Relaxed crystal structures

SrCaGe (Pnma), relaxed in r2SCAN+rVV10:
{"group": "Pnma", "cell": {"a": 8.078, "b": 4.933, "c": 9.068}, "sites": [["Sr", "4c", 0.0211, 0.25, 0.1797], ["Ca", "4c", 0.1481, 0.25, 0.5752], ["Ge", "4c", 0.268, 0.25, 0.8956]]}

Sr2Zn3As2O2 (I4/mmm), relaxed in r2SCAN+rVV10:
{"group": "I4/mmm", "cell": {"a": 4.068, "c": 18.802}, "sites": [["Sr", "4e", 0, 0, 0.4149], ["Zn", "2a", 0, 0, 0], ["Zn", "4d", 0, 0.5, 0.25], ["As", "4e", 0, 0, 0.1687], ["O", "4c", 0, 0.5, 0]]}

SrGaAsO (P63mc), relaxed in r2SCAN+rVV10:
{"group": "P6_3mc", "cell": {"a": 4.012, "c": 11.744}, "sites": [["Sr", "2b", "1/3", "2/3", 0], ["Ga", "2a", 0, 0, 0.2215], ["As", "2b", "1/3", "2/3", 0.2964], ["O", "2a", 0, 0, 0.0637]]}

SrGaAsO (Cmcm), relaxed in r2SCAN+rVV10:
{"group": "Cmcm", "cell": {"a": 4.005, "b": 12.91, "c": 5.909}, "sites": [["Sr", "4c", 0, 0.394, 0.25], ["Ga", "4c", 0, 0.0971, 0.25], ["As", "4c", 0, 0.6963, 0.25], ["O", "4a", 0, 0, 0]]}

Sr3Al2O6 (P21/c), relaxed in r2SCAN+rVV10:
{"group": "P2_1/c", "cell": {"a": 6.558, "b": 4.774, "c": 10.905, "beta": 93.76}, "sites": [["Sr", "2a", 0, 0, 0], ["Sr", "4e", 0.3955, 0.494, 0.1405], ["Al", "4e", 0.1378, 1.0478, 0.2877], ["O", "4e", 0.097, 0.4156, 0.2752], ["O", "4e", 0.3223, 0.9886, 0.1805], ["O", "4e", 0.2219, 0.9766, 0.4393]]}
